Relaxed crystal structures

TaMo (P4/nmm), relaxed in r2SCAN:
{"group": "P4/nmm", "origin": 2, "cell": {"a": 3.2, "c": 6.521}, "sites": [["Ta", "2c", 0.25, 0.25, 0.1326], ["Mo", "2c", 0.25, 0.25, 0.6176]]}

TaMo2N (P4/nmm), relaxed in r2SCAN:
{"group": "P4/nmm", "origin": 2, "cell": {"a": 3.096, "c": 10.978}, "sites": [["Ta", "2c", 0.25, 0.25, 0.118], ["N", "2c", 0.25, 0.25, 0.9129], ["Mo", "2c", 0.25, 0.25, 0.7134], ["Mo", "2c", 0.25, 0.25, 0.4247]]}

NbMo2N (P4/nmm), relaxed in r2SCAN:
{"group": "P4/nmm", "origin": 2, "cell": {"a": 3.106, "c": 10.957}, "sites": [["Nb", "2c", 0.25, 0.25, 0.1163], ["N", "2c", 0.25, 0.25, 0.9096], ["Mo", "2c", 0.25, 0.25, 0.7136], ["Mo", "2c", 0.25, 0.25, 0.4251]]}

Ta5Mo2Re (P4/mmm), relaxed in r2SCAN:
{"group": "P4/mmm", "cell": {"a": 3.214, "c": 13.03}, "sites": [["Re", "1a", 0, 0, 0], ["Ta", "2h", 0.5, 0.5, 0.12], ["Ta", "2g", 0, 0, 0.256], ["Mo", "2h", 0.5, 0.5, 0.3749], ["Ta", "1b", 0, 0, 0.5]]}

HfTa2Mo2Re (P4/mmm), relaxed in PBE:
{"group": "P4/mmm", "cell": {"a": 3.236, "c": 9.817}, "sites": [["Hf", "1a", 0, 0, 0], ["Mo", "2h", 0.5, 0.5, 0.1752], ["Ta", "2g", 0, 0, 0.3373], ["Re", "1d", 0.5, 0.5, 0.5]]}

TaMo (P4/nmm), relaxed in r2SCAN:
{"group": "P4/nmm", "origin": 2, "cell": {"a": 3.209, "c": 12.948}, "sites": [["Ta", "2c", 0.25, 0.25, 0.0689], ["Mo", "2c", 0.25, 0.25, 0.8097], ["Ta", "2c", 0.25, 0.25, 0.3132], ["Mo", "2c", 0.25, 0.25, 0.5573]]}

Ta5Mo2Re (P4/mmm), relaxed in PBE:
{"group": "P4/mmm", "cell": {"a": 3.229, "c": 13.094}, "sites": [["Re", "1a", 0, 0, 0], ["Ta", "2h", 0.5, 0.5, 0.1213], ["Mo", "2g", 0, 0, 0.2464], ["Ta", "2h", 0.5, 0.5, 0.3662], ["Ta", "1b", 0, 0, 0.5]]}

Nb5Mo2Re (P4/mmm), relaxed in PBE:
{"group": "P4/mmm", "cell": {"a": 3.229, "c": 13.042}, "sites": [["Re", "1a", 0, 0, 0], ["Nb", "2h", 0.5, 0.5, 0.121], ["Nb", "2g", 0, 0, 0.2548], ["Mo", "2h", 0.5, 0.5, 0.3745], ["Nb", "1b", 0, 0, 0.5]]}

Ta5Mo2Re (P4mm), relaxed in r2SCAN:
{"group": "P4mm", "cell": {"a": 3.214, "c": 13.032}, "sites": [["Re", "1a", 0, 0, 0], ["Ta", "1b", 0.5, 0.5, 0.1232], ["Mo", "1a", 0, 0, 0.2472], ["Ta", "1b", 0.5, 0.5, 0.3666], ["Ta", "1a", 0, 0, 0.5034], ["Mo", "1b", 0.5, 0.5, 0.625], ["Ta", "1a", 0, 0, 0.7454], ["Ta", "1b", 0.5, 0.5, 0.8819]]}

MoAs (Pnma), relaxed in PBE:
{"group": "Pnma", "cell": {"a": 6.045, "b": 3.38, "c": 6.431}, "sites": [["Mo", "4c", 0.0137, 0.25, 0.1835], ["As", "4c", 0.1881, 0.25, 0.5682]]}
